Relaxed structures from a DFT study of an O vacancy near the interface of amorphous ZrO2 on amorphous Al2O3

They can include metastable forms and reference structures, such as a clean host or a free molecule. Learned potentials proposed many of the starting structures, and made any amorphous part.

A periodic cell (Al52O157Zr40, charge +2), relaxed in r2SCAN:
249
Lattice="11 0 0 0 11 0 0 0 23.5601" pbc="T T T"
O 0.681 4.488 0.136
Al 3.263 7.115 0.085
Zr 10.993 6.535 0.155
Zr 4.602 2.232 0.415
Zr 1.087 9.441 0.354
O 9.583 3.075 0.52
O 7.011 7.216 0.512
O 2.297 0.124 0.561
O 3.704 5.395 0.557
Zr 8.102 1.764 0.819
O 10.046 8.266 1.023
Zr 7.986 8.878 1.045
Zr 4.446 9.967 1.047
O 1.606 7.533 1.312
O 4.333 7.762 1.429
O 8.547 10.903 1.42
O 0.826 1.92 1.639
O 7.42 4.968 1.572
O 6.275 9.787 1.761
Zr 5.344 5.782 1.856
O 4.312 1.052 1.988
O 4.981 3.659 1.998
Zr 10.977 3.768 2.137
O 10.193 5.842 2.103
O 0.731 9.807 2.368
O 6.937 1.599 2.602
Zr 2.068 0.585 2.733
O 3.312 9.849 2.746
O 1.618 4.295 3.021
Zr 10.623 8.056 3.008
O 8.482 8.909 3.093
Zr 2.956 7.917 3.275
Zr 8.294 5.343 3.355
O 3.93 6.141 3.38
O 6.638 6.7 3.358
Zr 7.415 10.749 3.422
Zr 5.17 2.378 3.572
O 9.479 3.602 3.566
O 1.216 7.048 3.961
O 9.052 0.76 4.121
O 3.29 1.588 4.104
O 6.928 3.936 4.193
O 0.951 0.795 4.408
O 9.393 6.953 4.378
O 6.004 9.567 4.432
Zr 2.646 4.959 4.543
O 4.388 3.898 4.711
Zr 7.446 7.936 4.842
O 10.882 8.988 4.91
Zr 8.323 2.506 4.985
O 6.445 1.488 5.186
O 3.415 8.34 5.231
Zr 10.384 10.865 5.423
O 1.756 3.419 5.638
O 8.413 9.725 5.574
O 7.532 5.992 5.684
Zr 2.332 1.453 5.927
Zr 5.843 4.738 5.965
Zr 10.974 7.16 5.964
Zr 4.779 9.5 6.114
O 9.995 1.929 6.221
O 1.67 5.914 6.152
O 4.128 0.469 6.349
O 10.261 5.222 6.335
O 4.237 5.931 6.484
O 6.492 8.326 6.635
O 7.721 3.504 6.695
O 1.288 10.91 6.691
O 4.871 3.343 7.228
Zr 0.829 4.2 7.259
Zr 5.774 1.492 7.423
O 1.125 8.122 7.368
Zr 8.503 5.315 7.478
Zr 7.831 9.676 7.533
O 9.923 10.45 7.5
O 7.777 0.805 7.625
Zr 2.949 6.964 7.56
O 9.343 7.408 7.627
O 1.656 2.368 7.934
O 5.845 10.378 7.892
O 6.45 5.402 7.973
O 3.759 8.796 7.977
Zr 9.55 1.572 8.175
Zr 0.751 9.909 8.324
O 10.089 3.682 8.371
O 1.581 5.617 8.604
O 4.115 1.114 8.999
Zr 5.14 4.375 9.053
O 6.222 2.561 9.168
O 10.958 0.701 9.493
O 8.683 5.582 9.51
O 8.426 9.299 9.496
Zr 4.419 10.101 9.488
O 3.945 6.31 9.595
O 2.235 10.494 9.711
Zr 2.345 1.915 9.802
O 3.277 3.764 9.812
Zr 9.536 7.495 9.843
O 0.162 8.745 9.947
O 8.861 2.158 10.038
O 5.784 8.486 10.245
Zr 9.659 3.95 10.405
O 5.974 0.016 10.619
O 0.871 3.703 10.607
Zr 2.064 5.446 10.586
Zr 5.642 1.947 11.019
O 5.824 4.127 11.03
O 10.734 6.092 10.99
O 2.155 7.473 11.189
Zr 7.314 9.586 11.181
Zr 4.424 7.41 11.32
Zr 10.166 0.799 11.411
Zr 1.665 9.371 11.398
O 3.778 9.377 11.402
O 3.736 1.72 11.521
O 8.532 7.777 11.624
O 1.302 1.406 11.746
O 8.265 0.298 11.941
O 10.124 2.684 12.134
O 8.535 4.723 12.139
Al 0.804 3.183 12.345
Al 6.705 4.917 12.262
O 3.358 5.651 12.282
O 6.181 6.609 12.299
O 10.945 10.064 12.325
Al 10.061 5.804 12.595
Al 2.737 1.297 12.943
O 6.498 2.086 12.882
O 0.434 4.802 13.149
Al 7.548 7.406 13.192
O 6.998 9.128 13.179
O 2.127 10.444 13.382
Al 8.125 1.324 13.494
O 2.122 2.967 13.533
O 4.201 0.694 13.881
O 9.832 0.75 13.861
Al 3.136 6.268 13.899
O 8.963 6.366 13.878
O 6.691 4.582 14.011
O 3.635 8.037 13.97
Al 0.307 10.663 14.074
Al 5.639 1.545 14.369
O 8.661 2.809 14.446
Al 8.408 4.543 14.369
Al 3.594 10.004 14.405
O 7.032 0.476 14.708
O 4.558 5.82 14.798
Al 6.862 9.718 14.848
Al 1.461 4.046 14.878
O 6.779 7.356 14.964
O 0.867 1.173 15.071
Al 10.218 2.09 15.114
O 2.015 5.766 15.186
Al 4.97 7.569 15.22
Al 5.558 4.557 15.368
O 5.159 9.472 15.352
O 10.826 9.595 15.387
O 10.777 3.83 15.512
O 5.288 2.805 15.572
O 8.22 9.196 15.852
O 3.014 10.691 15.95
O 8.4 5.163 16.07
Al 8.195 7.344 16.137
Al 2.183 1.268 16.24
O 2.36 3.133 16.162
O 9.955 7.065 16.442
O 9.638 1.21 16.529
Al 9.308 10.417 16.581
Al 10.225 5.189 16.668
Al 0.049 8.438 16.704
O 4.292 7.393 16.85
Al 2.276 6.227 16.979
O 5.882 4.869 17.117
Al 4.293 10.277 17.204
O 1.623 7.887 17.328
O 5.258 0.704 17.389
Al 5.505 2.369 17.353
O 0.735 5.471 17.516
O 7.245 2.821 17.585
Al 7.639 4.629 17.608
O 7.336 7.145 17.706
Al 8.521 1.645 17.796
O 10.348 9.685 17.821
O 8.016 10.97 17.838
O 2.474 1.493 17.94
Al 2.529 3.338 17.956
O 3.195 5.137 18.037
Al 5.589 7.608 18.026
O 9.585 4.365 18.16
O 5.535 9.338 18.175
O 2.95 10.041 18.414
O 4.385 3.121 18.585
Al 4.879 4.941 18.655
Al 2.116 8.617 18.881
Al 6.879 10.213 18.912
O 1.156 3.512 19.124
Al 0.16 5.016 19.223
O 7.611 5.099 19.322
O 9.135 2.047 19.365
O 5.276 6.556 19.371
Al 10.67 10.351 19.439
Al 2.644 0.474 19.473
Al 7.99 6.943 19.49
O 0.82 0.615 19.746
O 9.717 6.849 19.671
O 7.624 8.816 19.715
Al 8.816 3.825 19.834
O 0.668 8.962 19.841
O 1.119 6.226 20.152
O 3.038 7.894 20.166
O 6.662 0.411 20.274
Al 0.949 2.288 20.392
O 5.307 4.401 20.449
O 2.704 1.975 20.486
Al 3.931 3.186 20.599
Al 10.995 7.532 20.605
O 9.411 10.752 20.577
Al 8.232 1.253 20.735
O 10.271 4.229 20.757
O 3.71 10.612 20.771
Al 2.673 6.294 21.017
O 7.824 3.023 21.093
Al 5.674 6.054 21.188
O 7.229 6.929 21.207
O 2.947 4.51 21.351
Al 7.199 8.668 21.42
Al 3.926 8.859 21.393
Al 5.238 0.263 21.453
O 5.029 2.199 21.605
O 5.622 9.348 21.711
Al 6.343 3.434 21.852
O 4.288 6.933 21.953
O 0.395 2.379 22.098
O 0.046 8.058 22.304
Al 9.485 10.59 22.329
O 8.415 0.97 22.502
Al 10.308 3.827 22.558
O 6.315 5.039 22.604
O 8.361 9.255 22.599
O 1.912 6.338 22.669
O 9.366 5.484 22.936
O 3.066 8.9 23.048
Al 2.449 4.528 23.122
O 0.021 10.936 23.071
O 5.072 0.331 23.233
O 2.721 2.756 23.431
Al 1.235 1.504 23.471
O 6.55 2.68 23.513
Al 7.694 5.693 23.493

A periodic cell (Al52O157Zr40), relaxed in r2SCAN:
249
Lattice="11 0 0 0 11 0 0 0 23.5601" pbc="T T T"
O 0.689 4.491 0.138
Al 3.272 7.117 0.085
Zr 0.005 6.543 0.162
Zr 4.616 2.226 0.42
Zr 1.094 9.451 0.374
O 9.586 3.075 0.511
O 7.05 7.219 0.516
O 2.292 0.136 0.563
O 3.719 5.395 0.554
Zr 8.112 1.761 0.804
O 10.071 8.277 1.041
Zr 4.468 9.964 1.05
Zr 8.008 8.891 1.051
O 1.633 7.538 1.289
O 4.359 7.758 1.423
O 8.584 10.909 1.4
O 7.421 4.97 1.601
O 0.834 1.934 1.652
O 6.298 9.797 1.763
Zr 5.346 5.782 1.884
O 4.33 1.046 1.989
O 4.991 3.651 2.003
O 10.205 5.852 2.112
Zr 10.995 3.796 2.162
O 0.74 9.813 2.38
O 6.945 1.593 2.575
O 3.31 9.855 2.719
Zr 2.071 0.595 2.753
Zr 10.629 8.063 3.048
O 1.606 4.311 3.087
O 8.493 8.927 3.109
Zr 2.966 7.92 3.278
Zr 8.293 5.347 3.402
O 3.93 6.134 3.381
O 6.641 6.706 3.385
Zr 7.439 10.773 3.458
Zr 5.189 2.377 3.588
O 9.497 3.611 3.584
O 1.234 7.065 3.957
O 3.285 1.617 4.095
O 9.091 0.766 4.152
O 6.945 3.925 4.216
O 0.966 0.789 4.441
O 9.4 6.965 4.394
O 6.04 9.573 4.447
Zr 2.668 4.977 4.62
O 4.412 3.899 4.714
Zr 7.465 7.949 4.876
O 10.889 8.992 4.95
Zr 8.365 2.508 5.025
O 6.511 1.445 5.158
O 3.434 8.396 5.184
Zr 10.4 10.87 5.511
O 8.436 9.747 5.612
O 1.806 3.436 5.7
O 7.561 5.98 5.692
Zr 2.337 1.45 5.954
Zr 5.849 4.769 5.985
Zr 10.972 7.175 6.04
Zr 4.787 9.508 6.137
O 1.66 5.94 6.199
O 4.145 0.475 6.291
O 9.998 1.942 6.299
O 10.261 5.206 6.325
O 4.213 5.953 6.425
O 7.718 3.479 6.723
O 6.521 8.34 6.658
O 1.293 10.905 6.731
O 4.873 3.343 7.229
Zr 0.804 4.209 7.325
O 1.143 8.136 7.436
Zr 5.785 1.504 7.467
Zr 8.529 5.261 7.538
Zr 2.952 6.943 7.648
O 9.417 7.353 7.633
Zr 7.827 9.746 7.567
O 9.926 10.472 7.568
O 7.802 0.851 7.755
O 1.585 2.35 7.947
O 5.841 10.412 7.872
O 6.465 5.376 7.964
O 3.782 8.804 7.991
Zr 9.572 1.678 8.308
O 10.038 3.793 8.444
Zr 0.764 9.944 8.42
O 1.609 5.569 8.639
O 4.078 1.106 8.896
Zr 5.136 4.349 9.065
O 6.24 2.542 9.203
O 4.089 6.236 9.438
O 8.395 9.235 9.481
Zr 4.377 10.138 9.525
O 10.954 0.748 9.556
O 8.621 5.647 9.573
Zr 2.323 1.873 9.794
O 3.287 3.717 9.838
Zr 9.539 7.494 9.805
O 2.221 10.522 9.757
O 0.124 8.745 9.99
O 9.015 2.297 10.227
O 5.834 8.588 10.203
O 5.989 0.049 10.566
O 0.874 3.723 10.604
Zr 9.69 4.203 10.707
Zr 2.146 5.394 10.669
O 2.277 7.44 10.737
Zr 5.696 1.957 11.094
O 5.708 4.091 11.061
O 10.654 6.12 11.116
Zr 4.466 7.43 11.164
Zr 7.35 9.681 11.19
O 3.725 9.344 11.427
Zr 10.204 1.046 11.528
O 3.796 1.594 11.479
Zr 1.565 9.169 11.549
O 1.38 1.485 11.727
O 8.737 7.928 11.734
O 8.227 0.418 11.941
O 3.641 5.805 12.124
O 8.294 4.539 12.196
O 6.253 6.648 12.166
O 10.923 10.259 12.248
Al 6.553 4.92 12.291
O 10.368 2.937 12.426
Al 1.104 3.246 12.367
Al 10.361 7.124 12.674
Al 2.792 1.162 12.909
O 6.426 2.074 12.985
O 1.489 4.939 12.979
Al 7.522 7.418 13.145
O 6.944 9.141 13.136
O 2.068 10.414 13.399
Al 8.052 1.318 13.572
O 2.276 2.744 13.659
Al 2.876 6.139 13.732
O 4.231 0.518 13.835
O 9.791 0.786 13.838
O 8.955 6.459 13.792
O 6.632 4.626 14.038
O 3.485 8.001 13.987
Al 8.422 4.574 14.128
Al 0.268 10.681 14.059
Al 5.575 1.443 14.421
Al 3.524 9.897 14.41
O 8.601 2.825 14.467
O 6.986 0.392 14.749
O 4.409 5.718 14.664
Al 1.627 4.015 14.881
O 6.681 7.368 14.904
Al 6.786 9.604 14.856
Al 10.208 2.144 15.044
O 0.806 1.154 15.111
Al 4.823 7.446 15.138
O 10.855 3.889 15.321
Al 5.456 4.514 15.32
O 2.017 5.745 15.3
O 5.075 9.392 15.388
O 10.758 9.623 15.374
O 5.213 2.744 15.576
O 8.2 9.135 15.814
O 8.428 5.186 15.95
O 2.986 10.692 15.942
Al 8.203 7.249 16.014
Al 2.144 1.254 16.245
O 2.375 3.108 16.223
O 9.976 7.054 16.392
O 9.601 1.217 16.46
Al 9.291 10.396 16.516
Al 10.264 5.187 16.571
Al 0.042 8.435 16.666
O 4.241 7.262 16.818
Al 2.3 6.219 17.009
O 5.848 4.847 17.06
Al 4.28 10.238 17.164
Al 5.487 2.334 17.346
O 1.604 7.884 17.336
O 5.256 0.658 17.419
O 7.222 2.809 17.539
Al 7.646 4.628 17.493
O 0.724 5.456 17.532
O 7.339 7.093 17.622
Al 8.499 1.629 17.733
O 10.336 9.688 17.793
O 7.996 10.95 17.785
Al 5.587 7.543 17.934
O 2.457 1.467 17.954
Al 2.518 3.317 17.998
O 9.565 4.327 18.063
O 3.177 5.111 18.12
O 5.516 9.271 18.12
O 2.952 10.015 18.41
O 4.397 3.092 18.597
Al 4.897 4.917 18.642
Al 6.844 10.192 18.843
Al 2.093 8.607 18.88
O 1.12 3.488 19.136
Al 0.123 5.006 19.199
O 7.593 5.072 19.235
O 9.114 2.014 19.312
O 5.299 6.544 19.332
Al 7.974 6.92 19.417
Al 10.652 10.337 19.413
Al 2.646 0.451 19.468
O 9.705 6.811 19.635
O 7.623 8.806 19.654
O 0.819 0.582 19.765
Al 8.782 3.793 19.759
O 0.637 8.94 19.832
O 6.648 0.379 20.237
O 1.091 6.192 20.171
O 3.016 7.877 20.165
Al 0.947 2.261 20.395
O 2.705 1.963 20.48
O 5.303 4.402 20.452
Al 3.934 3.176 20.595
Al 10.966 7.504 20.593
O 9.402 10.74 20.562
Al 8.213 1.231 20.691
O 10.211 4.207 20.729
O 3.709 10.595 20.767
O 7.782 2.994 21.021
Al 2.661 6.273 21.005
Al 5.69 6.057 21.166
O 7.241 6.927 21.152
Al 5.242 0.245 21.439
O 2.945 4.494 21.355
Al 7.219 8.666 21.369
Al 3.933 8.836 21.383
O 5.031 2.188 21.598
O 5.634 9.332 21.683
Al 6.344 3.434 21.836
O 4.298 6.926 21.934
O 0.403 2.387 22.099
O 0.021 8.033 22.293
Al 9.48 10.594 22.316
O 8.409 0.977 22.471
Al 10.303 3.834 22.546
O 6.353 5.045 22.584
O 8.356 9.255 22.583
O 1.926 6.335 22.665
O 9.375 5.482 22.943
O 3.082 8.9 23.044
Al 2.458 4.529 23.124
O 0.018 10.931 23.064
O 5.082 0.322 23.223
O 2.732 2.757 23.441
Al 1.237 1.517 23.484
O 6.556 2.687 23.499
Al 7.708 5.68 23.521

A periodic cell (Al52O157Zr40), relaxed in r2SCAN:
249
Lattice="11 0 0 0 11 0 0 0 23.5601" pbc="T T T"
Al 3.276 7.114 0.032
O 0.695 4.487 0.128
Zr 0.007 6.54 0.149
Zr 4.593 2.263 0.42
Zr 1.085 9.438 0.366
O 9.599 3.074 0.503
O 3.719 5.38 0.507
O 2.281 0.129 0.57
O 7.074 7.207 0.578
Zr 8.099 1.791 0.808
O 10.073 8.273 1.038
Zr 8.017 8.898 1.025
Zr 4.457 9.975 1.01
O 1.647 7.517 1.26
O 4.354 7.752 1.382
O 8.574 10.935 1.432
O 7.424 4.937 1.612
O 0.836 1.929 1.652
O 6.294 9.804 1.721
Zr 5.334 5.792 1.875
O 4.319 1.067 1.988
O 4.981 3.67 2.024
O 10.209 5.843 2.109
Zr 10.99 3.791 2.159
O 0.761 9.763 2.398
O 6.934 1.601 2.591
O 3.331 9.853 2.7
Zr 2.069 0.584 2.753
O 1.587 4.28 3.123
Zr 10.608 8.038 3.057
O 8.489 8.911 3.102
Zr 2.927 7.914 3.228
O 3.894 6.127 3.347
Zr 8.279 5.314 3.415
O 6.624 6.659 3.416
Zr 7.433 10.765 3.414
Zr 5.167 2.379 3.593
O 9.494 3.575 3.583
O 1.213 7.036 3.943
O 3.237 1.659 4.078
O 9.061 0.722 4.217
O 6.961 3.909 4.256
O 9.393 6.932 4.41
O 6.068 9.554 4.432
O 0.967 0.73 4.469
Zr 2.67 4.967 4.62
O 4.422 3.914 4.721
Zr 7.47 7.923 4.888
O 10.893 8.954 4.978
Zr 8.371 2.49 5.058
O 3.399 8.369 5.142
O 6.488 1.466 5.189
Zr 10.393 10.827 5.555
O 1.851 3.393 5.749
O 7.564 5.959 5.747
O 8.468 9.658 5.673
Zr 2.336 1.392 5.964
Zr 5.843 4.758 6.023
O 4.148 0.41 6.133
Zr 10.977 7.137 6.058
Zr 4.776 9.457 6.081
O 1.658 5.91 6.199
O 10.246 5.141 6.342
O 10.008 1.92 6.353
O 4.228 5.978 6.416
O 6.505 8.293 6.652
O 7.738 3.447 6.765
O 1.277 10.864 6.772
O 4.87 3.334 7.242
Zr 0.771 4.134 7.31
Zr 5.754 1.454 7.379
O 1.134 8.111 7.472
Zr 8.521 5.222 7.574
Zr 7.789 9.717 7.587
O 9.905 10.453 7.618
O 7.78 0.819 7.736
Zr 2.972 6.919 7.655
O 9.45 7.269 7.682
O 5.804 10.37 7.779
O 1.487 2.295 8.034
O 6.459 5.332 8.024
O 3.773 8.777 7.998
Zr 9.522 1.663 8.361
O 10.034 3.743 8.529
Zr 0.72 9.919 8.457
O 3.952 0.987 8.636
O 1.544 5.541 8.614
Zr 5.184 4.259 9.146
O 6.176 2.424 9.161
O 4.004 6.188 9.49
O 8.337 9.119 9.496
Zr 4.365 10.123 9.508
O 8.619 5.59 9.631
O 10.751 0.691 9.716
Zr 2.469 1.813 9.779
O 3.296 3.664 9.82
Zr 9.536 7.436 9.824
O 2.156 10.528 9.788
O 0.109 8.696 10.033
O 8.8 2.308 10.301
O 5.754 8.446 10.334
O 6.162 10.917 10.261
Zr 2.161 5.349 10.537
O 0.866 3.763 10.783
Zr 9.68 4.191 10.774
O 2.237 7.356 10.949
Zr 6.183 1.768 11.102
O 5.861 3.932 11.075
O 4.179 1.308 11.211
O 10.634 6.082 11.201
Zr 7.239 9.498 11.204
Zr 4.375 7.393 11.411
O 3.656 9.332 11.357
Zr 9.92 0.977 11.624
Zr 1.533 9.15 11.576
O 8.697 7.862 11.755
O 1.813 1.564 11.856
O 7.927 0.491 12.016
O 3.549 5.577 12.119
O 8.351 4.469 12.299
O 6.217 6.507 12.262
O 10.964 10.383 12.277
Al 1.125 3.063 12.428
Al 6.578 4.769 12.395
O 10.404 2.747 12.505
Al 3.249 0.808 12.703
Al 10.291 7.153 12.705
O 6.303 2.141 13.127
Al 7.489 7.314 13.228
O 6.973 9.051 13.194
O 2.15 10.253 13.405
O 4.683 10.878 13.395
O 1.746 4.32 13.477
Al 7.854 1.338 13.788
Al 2.989 5.827 13.774
O 8.973 6.425 13.838
O 3.771 7.831 13.751
O 9.607 0.682 13.93
O 3.459 1.878 14.131
Al 0.325 10.746 14.058
O 6.683 4.588 14.153
Al 8.482 4.585 14.274
Al 3.699 9.72 14.314
Al 5.223 1.378 14.371
O 8.56 2.814 14.552
O 0.865 1.383 14.8
O 4.416 5.537 14.767
O 6.795 0.418 14.895
Al 6.741 9.65 14.862
Al 10.175 2.145 14.995
O 6.707 7.243 14.951
Al 4.889 7.303 15.137
Al 1.306 4.423 15.209
O 10.587 4.079 15.321
O 1.97 6.073 15.253
Al 5.499 4.353 15.415
O 10.832 9.722 15.409
O 5.107 9.203 15.462
Al 2.487 1.524 15.716
O 3.28 10.818 15.745
O 5.271 2.62 15.774
O 8.174 9.182 15.816
O 2.294 3.349 16.118
O 8.373 5.26 16.077
Al 8.153 7.322 16.093
O 9.93 7.145 16.449
O 9.722 1.278 16.503
Al 9.286 10.456 16.521
Al 10.142 5.326 16.67
Al 0.043 8.499 16.684
O 4.169 7.189 16.799
Al 2.395 6.341 17.007
O 5.84 4.877 17.117
Al 4.292 10.264 17.14
O 0.768 5.442 17.389
O 1.57 7.92 17.39
Al 5.569 2.257 17.492
O 2.649 1.536 17.629
Al 7.584 4.701 17.591
O 7.28 2.863 17.651
O 7.277 7.148 17.668
O 8.022 0.052 17.786
O 5.386 0.566 17.769
Al 8.602 1.707 17.771
O 10.294 9.702 17.803
Al 2.542 3.328 17.897
Al 5.513 7.538 17.94
O 3.162 5.117 18.115
O 5.43 9.238 18.119
O 9.624 4.444 18.17
O 2.891 10.065 18.271
O 4.436 3.114 18.631
Al 4.869 4.927 18.665
Al 6.689 10.37 18.748
Al 2.073 8.691 18.894
O 1.142 3.466 19.041
Al 0.212 4.976 19.137
Al 2.664 0.554 19.233
O 7.613 5.167 19.31
O 5.232 6.554 19.342
O 9.178 2.101 19.366
Al 7.931 7.074 19.439
Al 10.648 10.394 19.385
O 0.837 0.66 19.553
O 7.518 8.965 19.615
O 9.639 7.024 19.672
Al 8.817 3.892 19.821
O 0.652 9.035 19.875
O 1.081 6.255 20.077
O 3.01 7.928 20.142
O 6.653 0.464 20.28
O 2.712 1.987 20.342
Al 0.943 2.269 20.333
O 5.307 4.436 20.477
Al 3.931 3.2 20.558
Al 10.966 7.572 20.585
O 3.715 10.64 20.648
O 9.443 10.818 20.572
Al 8.229 1.29 20.706
O 10.295 4.262 20.741
Al 2.652 6.303 20.955
O 7.817 3.063 21.069
O 7.178 7.061 21.143
Al 5.689 6.106 21.165
O 2.907 4.507 21.294
Al 7.169 8.806 21.324
Al 3.906 8.909 21.35
Al 5.202 0.313 21.416
O 5.004 2.241 21.605
O 5.583 9.405 21.738
Al 6.336 3.481 21.835
O 4.272 6.946 21.914
O 0.413 2.366 22.056
O 0.046 8.057 22.305
Al 9.483 10.63 22.314
O 8.414 1.011 22.491
Al 10.326 3.831 22.537
O 6.376 5.097 22.58
O 1.908 6.332 22.618
O 8.339 9.304 22.569
O 9.377 5.483 22.943
O 3.055 8.919 23.015
Al 2.449 4.532 23.074
O 0.013 10.944 23.085
O 5.017 0.376 23.207
O 2.712 2.757 23.404
Al 1.226 1.507 23.475
O 6.539 2.717 23.502
Al 7.724 5.676 23.551

A periodic cell (Al52O157Zr40, charge +1, net moment 1 μB), relaxed in r2SCAN:
249
Lattice="11 0 0 0 11 0 0 0 23.5601" pbc="T T T"
Al 3.27 7.105 0.02
O 0.695 4.482 0.128
Zr 0 6.533 0.136
Zr 4.589 2.26 0.413
Zr 1.083 9.429 0.351
O 9.6 3.067 0.506
O 3.711 5.372 0.498
O 2.28 0.121 0.562
O 7.072 7.205 0.575
Zr 8.097 1.786 0.808
O 10.072 8.271 1.021
Zr 8.014 8.896 1.011
Zr 4.459 9.968 1.001
O 1.639 7.502 1.257
O 4.346 7.74 1.377
O 8.573 10.931 1.439
O 0.843 1.928 1.642
O 7.415 4.933 1.603
O 6.295 9.802 1.711
Zr 5.322 5.79 1.87
O 4.316 1.064 1.982
O 4.975 3.67 2.027
O 10.205 5.841 2.101
Zr 10.994 3.784 2.156
O 0.766 9.75 2.39
O 6.93 1.594 2.599
Zr 2.073 0.576 2.73
O 3.333 9.844 2.692
Zr 10.596 8.038 3.039
O 8.493 8.895 3.09
O 1.577 4.264 3.154
Zr 2.914 7.909 3.216
O 3.881 6.121 3.347
Zr 8.28 5.308 3.39
O 6.618 6.649 3.42
Zr 7.446 10.755 3.411
Zr 5.172 2.379 3.583
O 9.495 3.579 3.579
O 1.193 7.035 3.965
O 3.234 1.665 4.061
O 9.069 0.747 4.187
O 6.964 3.914 4.258
O 0.966 0.739 4.445
O 9.388 6.919 4.406
O 6.058 9.541 4.405
Zr 2.678 4.955 4.63
O 4.43 3.908 4.734
Zr 7.466 7.912 4.874
O 10.866 8.958 4.964
Zr 8.369 2.498 5.054
O 3.397 8.368 5.127
O 6.495 1.474 5.207
Zr 10.386 10.839 5.513
O 8.43 9.704 5.632
O 1.871 3.388 5.798
O 7.558 5.966 5.773
Zr 2.345 1.395 5.925
Zr 5.845 4.758 6.034
Zr 10.993 7.121 6.011
Zr 4.778 9.462 6.046
O 4.157 0.421 6.125
O 1.666 5.891 6.214
O 9.991 1.91 6.352
O 10.247 5.139 6.367
O 4.233 5.976 6.441
O 6.506 8.299 6.639
O 1.283 10.877 6.743
O 7.723 3.457 6.772
O 4.875 3.344 7.26
Zr 0.767 4.139 7.343
Zr 5.767 1.468 7.367
O 1.135 8.118 7.424
Zr 8.513 5.224 7.58
Zr 7.795 9.712 7.563
O 9.901 10.433 7.577
Zr 2.966 6.927 7.654
O 9.434 7.298 7.669
O 7.783 0.817 7.766
O 5.812 10.372 7.761
O 3.771 8.788 7.965
O 1.427 2.288 8.094
O 6.455 5.349 8.064
Zr 9.53 1.645 8.362
Zr 0.71 9.914 8.386
O 10.027 3.72 8.546
O 3.965 0.993 8.633
O 1.451 5.602 8.653
O 6.176 2.442 9.163
Zr 5.186 4.268 9.169
O 3.869 6.29 9.543
O 8.334 9.11 9.499
Zr 4.388 10.112 9.453
O 8.684 5.599 9.639
O 10.683 0.598 9.728
O 2.147 10.528 9.749
Zr 2.519 1.866 9.773
O 3.27 3.732 9.792
Zr 9.557 7.459 9.771
O 0.177 8.658 9.991
O 8.8 2.298 10.326
O 6.16 10.901 10.259
O 5.745 8.4 10.412
Zr 2.099 5.448 10.564
O 0.88 3.795 10.849
Zr 9.706 4.151 10.771
Zr 6.215 1.766 11.092
O 5.914 3.944 11.077
O 4.205 1.384 11.211
O 10.68 6.102 11.244
Zr 7.217 9.47 11.209
O 2.161 7.385 11.333
O 3.677 9.383 11.296
Zr 1.609 9.299 11.452
Zr 9.903 0.915 11.626
Zr 4.358 7.417 11.582
O 1.819 1.531 11.826
O 8.695 7.837 11.753
O 7.917 0.469 12.023
O 3.54 5.506 12.139
O 8.425 4.487 12.321
O 6.208 6.473 12.313
O 10.964 10.294 12.301
Al 6.641 4.741 12.42
O 10.402 2.675 12.499
Al 1.117 3.008 12.46
Al 3.285 0.848 12.69
Al 10.084 7.042 12.661
O 6.329 2.17 13.116
O 6.979 9.047 13.222
Al 7.419 7.305 13.305
O 2.189 10.272 13.373
O 4.723 10.928 13.371
O 1.694 4.206 13.589
O 3.965 7.986 13.694
Al 7.854 1.317 13.776
Al 3 5.452 13.794
O 9.605 0.626 13.928
O 8.924 6.437 13.896
O 3.473 1.92 14.113
Al 0.361 10.718 14.057
O 6.755 4.588 14.18
Al 8.559 4.546 14.339
Al 3.755 9.771 14.298
Al 5.241 1.418 14.366
O 8.56 2.766 14.555
O 4.461 5.521 14.75
O 0.865 1.372 14.772
O 6.797 0.437 14.901
Al 6.744 9.675 14.886
Al 10.166 2.086 14.965
O 6.68 7.252 15.003
Al 4.871 7.32 15.123
O 10.465 4.165 15.245
O 2.034 6.082 15.18
Al 5.563 4.368 15.431
Al 1.2 4.495 15.369
O 10.872 9.674 15.384
O 5.122 9.263 15.525
Al 2.489 1.541 15.7
O 3.294 10.855 15.718
O 5.282 2.642 15.774
O 8.179 9.189 15.826
O 2.252 3.343 16.114
O 8.335 5.277 16.13
Al 8.132 7.34 16.135
O 9.733 1.276 16.505
O 9.911 7.157 16.483
Al 9.278 10.461 16.533
Al 10.086 5.355 16.69
Al 0.046 8.498 16.694
O 4.163 7.203 16.78
Al 2.437 6.355 16.953
O 5.823 4.897 17.135
Al 4.308 10.266 17.115
O 0.796 5.358 17.208
O 1.557 7.879 17.394
Al 5.566 2.259 17.493
O 2.666 1.533 17.614
O 7.278 2.878 17.65
Al 7.543 4.714 17.625
O 7.259 7.165 17.698
O 8.021 0.06 17.787
O 5.393 0.57 17.764
Al 8.6 1.716 17.768
O 10.305 9.715 17.791
Al 2.555 3.319 17.886
Al 5.496 7.551 17.952
O 3.148 5.124 18.084
O 9.67 4.475 18.2
O 5.415 9.245 18.154
O 2.885 10.056 18.234
O 4.425 3.121 18.622
Al 4.84 4.933 18.67
Al 6.685 10.378 18.757
Al 2.079 8.686 18.881
O 1.161 3.462 19.03
Al 0.225 4.948 19.142
Al 2.672 0.545 19.212
O 7.628 5.176 19.328
O 5.204 6.554 19.342
O 9.173 2.12 19.359
Al 10.655 10.4 19.381
O 0.844 0.663 19.534
Al 7.932 7.096 19.453
O 7.526 8.982 19.624
O 9.636 7.046 19.672
Al 8.83 3.905 19.838
O 0.658 9.038 19.86
O 1.088 6.258 20.019
O 3.006 7.929 20.137
O 6.654 0.476 20.281
O 2.721 1.976 20.333
Al 0.957 2.262 20.329
O 5.309 4.432 20.468
Al 3.933 3.194 20.557
Al 10.975 7.576 20.57
O 3.718 10.633 20.628
O 9.452 10.835 20.565
Al 8.233 1.299 20.707
O 10.318 4.267 20.745
Al 2.651 6.302 20.939
O 7.835 3.073 21.087
O 7.164 7.069 21.14
Al 5.682 6.104 21.163
O 2.902 4.505 21.275
Al 7.162 8.814 21.328
Al 3.903 8.909 21.343
Al 5.198 0.314 21.41
O 5.009 2.242 21.603
O 5.577 9.409 21.745
Al 6.34 3.479 21.837
O 4.265 6.942 21.909
O 0.413 2.358 22.048
O 0.054 8.053 22.291
Al 9.486 10.633 22.305
O 8.412 1.008 22.492
Al 10.327 3.821 22.539
O 6.369 5.097 22.576
O 1.899 6.324 22.597
O 8.343 9.306 22.561
O 9.371 5.474 22.938
O 3.049 8.912 23.008
Al 2.444 4.526 23.059
O 0.014 10.94 23.08
O 5.004 0.376 23.2
O 2.711 2.752 23.387
Al 1.226 1.5 23.464
O 6.537 2.715 23.506
Al 7.718 5.674 23.544
